Relaxed structures from a DFT study of an interstitial N2 molecule in amorphous In-Ga oxide (In:Ga = 1:1)

They can include metastable forms and reference structures, such as a clean host or a free molecule. Learned potentials proposed many of the starting structures, and made any amorphous part.

A periodic cell (Ga36In36N2O108), relaxed in r2SCAN:
182
Lattice="13.2311 0 0 0 13.2311 0 0 0 13.2311" pbc="T T T"
N 9.762 7.476 0.017
O 8.187 9.708 0
In 3.06 0.707 0.071
Ga 0.887 3.4 0.069
O 6.706 3.892 0.176
O 6.885 6.752 0.229
In 11.261 1.071 0.298
O 9.126 4.95 0.383
In 4.872 10.576 0.42
N 10.438 7.724 0.837
O 4.328 8.548 0.803
In 11.024 4.258 0.865
O 12.51 5.619 0.911
O 12.763 2.583 1.046
O 1.851 4.603 1.03
O 9.322 11.827 1.108
Ga 0.26 9.178 1.198
O 4.668 5.661 1.302
O 1.842 7.584 1.299
Ga 7.632 5.14 1.411
O 6.305 11.628 1.438
O 12.267 13.056 1.544
In 5.979 2.496 1.608
O 11.857 10.109 1.633
O 1.978 0.737 1.856
O 9.788 1.355 1.909
In 5.646 7.407 2
In 7.916 10.382 2.007
Ga 3.393 4.607 2.051
O 1.577 10.004 2.199
O 4.052 2.92 2.298
Ga 3.013 8.821 2.271
In 0.738 6.027 2.38
O 4.216 0.066 2.534
In 2.461 11.907 2.645
Ga 9.363 12.905 2.599
O 12.917 7.973 2.747
O 4.035 10.421 2.656
Ga 12.097 11.577 2.743
In 0.123 1.162 2.784
O 7.18 3.866 2.777
O 7.261 6.366 2.811
Ga 11.075 8.719 2.793
O 10.409 4.093 2.866
Ga 5.955 12.723 2.901
O 9.337 9.295 2.965
O 6.688 1.217 3.122
O 6.641 8.987 3.207
Ga 3.265 1.546 3.279
Ga 10.303 2.363 3.393
O 2.478 5.314 3.476
O 10.347 7.001 3.458
O 7.904 12.107 3.505
O 4.034 7.844 3.601
O 0.448 12.203 3.553
O 10.668 12.295 3.766
O 1.609 2.196 3.985
Ga 11.005 5.429 4.041
O 12.835 5.361 4.028
In 8.454 7.735 4.073
O 11.877 1.783 4.183
Ga 6.679 5.013 4.181
O 11.833 9.882 4.202
In 5.099 9.821 4.377
Ga 0.053 8.632 4.471
O 5.5 11.97 4.624
O 9.224 1.57 4.668
O 4.88 5.081 4.702
Ga 3.42 6.366 4.674
Ga 7.388 1.824 4.775
O 2.655 12.388 4.788
O 1.523 7.216 4.933
O 4.221 1.58 4.973
O 1.207 9.83 5.215
O 7.722 6.114 5.285
Ga 1.032 11.654 5.375
In 10.915 0.318 5.488
O 6.887 3.474 5.515
Ga 4.194 13.016 5.536
In 7.477 11.97 5.587
Ga 1.41 2.772 5.679
O 10.566 4.787 5.699
Ga 0.175 6.035 5.659
O 12.291 7.675 5.785
O 9.285 8.736 5.817
In 10.782 10.242 5.902
In 4.724 3.396 6.01
O 12.601 12.31 6.042
O 3.947 9.737 6.109
O 6.933 0.667 6.155
O 6.782 10.094 6.217
O 0.173 4.025 6.313
O 9.505 11.952 6.441
In 8.613 4.743 6.514
O 3.574 6.822 6.529
In 2.283 8.536 6.487
O 2.737 3.584 6.707
O 1.429 1.363 6.95
In 11.477 3.349 6.986
Ga 8.045 8.938 7.1
O 11.723 1.279 7.237
O 9.425 2.988 7.314
O 4.469 12.833 7.338
Ga 0.064 0.192 7.402
O 1.483 11.616 7.363
O 0.463 6.437 7.469
Ga 12.554 7.983 7.637
In 5.219 9.409 7.642
O 11.906 9.891 7.633
O 6.687 7.989 7.856
O 4.683 2.489 8.002
O 1.024 8.932 8.131
In 6.078 0.803 8.153
Ga 2.807 2.09 8.154
In 0.893 4.625 8.338
O 8.684 5.791 8.265
Ga 3.899 6.34 8.295
Ga 9.017 11.757 8.302
O 5.468 5.34 8.462
O 8.838 9.88 8.457
O 7.303 12.297 8.545
Ga 0.195 10.764 8.576
In 3.101 12.016 8.699
O 12.087 4.23 8.837
O 7.084 2.552 8.932
O 11.303 7.615 8.947
O 3.836 8.14 8.947
Ga 8.908 2.645 9
O 13.071 12.596 9.046
O 2.643 5.385 9.189
O 4.839 10.589 9.32
O 2.627 0.676 9.402
Ga 5.773 3.774 9.416
In 7.081 6.58 9.365
O 10.454 11.675 9.362
O 1.689 2.954 9.462
O 9.499 1.017 9.649
In 10.621 9.524 9.576
In 10.157 6.045 9.703
In 11.425 0.121 10.05
In 1.722 8.682 10.089
O 1.989 10.891 10.092
O 9.615 3.841 10.209
O 12.812 9.742 10.178
O 5.531 0.323 10.283
In 6.373 11.662 10.406
O 8.729 7.517 10.465
Ga 4.724 9.03 10.601
Ga 1.338 1.338 10.662
O 12.692 1.634 10.763
O 4.764 3.158 10.845
In 11.785 3.562 10.838
O 6.933 4.841 10.75
O 5.886 7.589 10.872
In 2.687 4.162 10.955
Ga 8.78 0.492 11.289
O 1.351 7.055 11.277
O 11.21 5.572 11.412
Ga 5.717 1.671 11.526
O 8.121 12.027 11.466
O 3.184 9.038 11.599
O 0.44 4.34 11.735
O 10.573 10.114 11.709
O 7.612 1.805 11.802
O 5.792 10.155 11.764
O 3.714 5.657 11.888
Ga 1.903 11.418 11.912
O 1.56 13.221 11.908
In 8.474 3.763 11.998
Ga 12.37 9.856 11.994
O 10.431 13.159 12.004
In 7.568 8.189 12.056
O 2.167 2.442 12.24
In 12.901 6.377 12.221
In 5.636 5.406 12.384
O 10.58 2.853 12.567
Ga 9.31 11.122 12.631
In 2.902 7.306 12.771
O 0.571 10.596 12.843
O 12.647 8.31 12.971
O 5.06 1.354 13.209
O 3.263 11.764 13.193

A periodic cell (Ga36In36N2O108), relaxed in HSE06:
182
Lattice="13.2311 0 0 0 13.2311 0 0 0 13.2311" pbc="T T T"
N 9.772 7.463 0.02
In 3.058 0.713 0.066
Ga 0.89 3.41 0.064
O 6.7 3.861 0.187
O 6.854 6.715 0.232
In 11.272 1.095 0.29
O 9.11 4.933 0.392
In 4.847 10.582 0.427
N 10.433 7.72 0.841
O 4.332 8.545 0.808
In 11.021 4.278 0.863
O 12.515 5.62 0.898
O 12.777 2.579 1.035
O 1.838 4.579 1.074
O 9.3 11.791 1.088
Ga 0.241 9.183 1.205
O 4.684 5.622 1.335
O 1.852 7.56 1.293
Ga 7.612 5.128 1.415
O 6.289 11.593 1.461
O 12.28 13.075 1.522
In 5.968 2.488 1.626
O 11.855 10.108 1.662
O 1.995 0.731 1.853
O 9.785 1.334 1.887
In 5.624 7.386 2.011
In 7.903 10.359 2.002
Ga 3.385 4.597 2.077
O 1.589 10 2.15
O 4.055 2.913 2.323
Ga 3.005 8.806 2.262
In 0.736 6.027 2.38
O 4.217 0.05 2.554
In 2.463 11.897 2.642
Ga 9.362 12.881 2.565
O 4.017 10.407 2.662
Ga 12.113 11.605 2.714
In 0.142 1.169 2.757
O 7.166 3.861 2.777
O 7.244 6.358 2.813
O 12.921 7.982 2.757
Ga 11.07 8.727 2.824
O 10.433 4.076 2.859
O 9.314 9.26 2.946
Ga 5.955 12.713 2.905
O 6.691 1.206 3.121
O 6.626 8.97 3.211
Ga 3.27 1.53 3.286
Ga 10.305 2.341 3.366
O 2.475 5.327 3.49
O 10.347 6.994 3.466
O 7.913 12.095 3.493
O 0.463 12.192 3.532
O 4.022 7.832 3.596
O 10.676 12.295 3.727
O 1.616 2.17 3.993
Ga 11.007 5.419 4.038
O 12.835 5.382 4.03
O 11.881 1.753 4.131
In 8.447 7.708 4.06
Ga 6.671 4.989 4.189
O 11.805 9.858 4.237
In 5.091 9.815 4.359
Ga 0.04 8.626 4.49
O 5.511 11.953 4.623
O 9.236 1.567 4.655
O 4.879 5.074 4.727
Ga 3.42 6.365 4.691
Ga 7.401 1.81 4.777
O 2.664 12.374 4.787
O 4.225 1.561 4.978
O 1.51 7.219 4.963
O 1.209 9.827 5.197
O 7.732 6.085 5.27
In 10.937 0.295 5.44
Ga 1.046 11.65 5.373
O 6.878 3.452 5.507
Ga 4.203 12.999 5.536
In 7.491 11.96 5.565
Ga 1.416 2.761 5.681
O 10.575 4.788 5.699
Ga 0.166 6.036 5.67
O 12.287 7.678 5.809
O 9.245 8.706 5.81
In 10.746 10.173 5.926
In 4.728 3.37 5.999
O 12.646 12.342 6.025
O 3.973 9.697 6.094
O 6.953 0.643 6.153
O 0.182 4.014 6.304
O 6.792 10.121 6.253
O 9.514 11.922 6.419
In 8.636 4.775 6.53
O 3.549 6.821 6.542
In 2.283 8.553 6.481
O 2.75 3.56 6.702
O 1.427 1.366 6.96
In 11.478 3.355 6.984
Ga 8.033 8.946 7.111
O 11.702 1.291 7.169
O 9.43 3.036 7.337
O 4.472 12.838 7.342
Ga 0.035 0.233 7.386
O 1.516 11.558 7.367
O 0.406 6.397 7.486
In 5.218 9.419 7.645
O 11.915 9.897 7.625
Ga 12.552 7.967 7.66
O 6.68 8.006 7.873
O 4.697 2.486 7.993
In 6.09 0.807 8.15
O 1.022 8.902 8.129
Ga 2.823 2.088 8.15
In 0.898 4.603 8.332
O 8.665 5.808 8.283
Ga 3.88 6.356 8.308
Ga 9.02 11.76 8.281
O 8.88 9.883 8.434
O 5.446 5.359 8.508
Ga 0.203 10.773 8.551
O 7.326 12.324 8.576
In 3.097 12.025 8.697
O 12.122 4.16 8.831
O 7.087 2.562 8.936
O 3.824 8.16 8.945
Ga 8.911 2.672 9.016
O 11.271 7.645 8.953
O 13.057 12.607 9.005
O 2.62 5.401 9.197
O 4.857 10.604 9.308
O 2.627 0.677 9.391
Ga 5.78 3.78 9.427
In 7.051 6.589 9.379
O 10.45 11.711 9.35
O 1.726 2.962 9.464
In 10.66 9.578 9.553
O 9.528 1.058 9.664
In 10.12 6.088 9.729
In 11.439 0.135 10.056
In 1.748 8.7 10.073
O 2.009 10.9 10.103
O 9.608 3.87 10.229
O 12.819 9.772 10.162
O 5.545 0.347 10.285
In 6.374 11.697 10.416
O 8.684 7.474 10.499
Ga 4.729 9.085 10.607
Ga 1.353 1.359 10.657
O 12.709 1.649 10.738
In 11.794 3.578 10.833
O 6.913 4.852 10.778
O 4.772 3.169 10.857
O 5.886 7.654 10.865
In 2.686 4.177 10.954
Ga 8.802 0.5 11.287
O 1.345 7.103 11.282
O 11.25 5.595 11.367
Ga 5.727 1.682 11.537
O 8.135 12.039 11.465
O 3.188 9.047 11.595
O 0.453 4.357 11.738
O 10.574 10.123 11.691
O 7.625 1.809 11.799
O 5.744 10.238 11.771
O 1.591 0.009 11.895
O 3.698 5.652 11.93
Ga 1.895 11.433 11.919
In 8.466 3.768 12.001
Ga 12.372 9.861 11.979
O 10.459 13.202 11.995
In 7.549 8.138 12.079
O 2.17 2.458 12.239
In 12.913 6.391 12.218
In 5.609 5.35 12.417
O 10.611 2.887 12.57
Ga 9.276 11.08 12.618
In 2.896 7.332 12.755
O 0.546 10.627 12.828
O 12.652 8.325 12.967
O 5.051 1.359 13.212
O 8.152 9.678 13.219
O 3.247 11.772 13.21
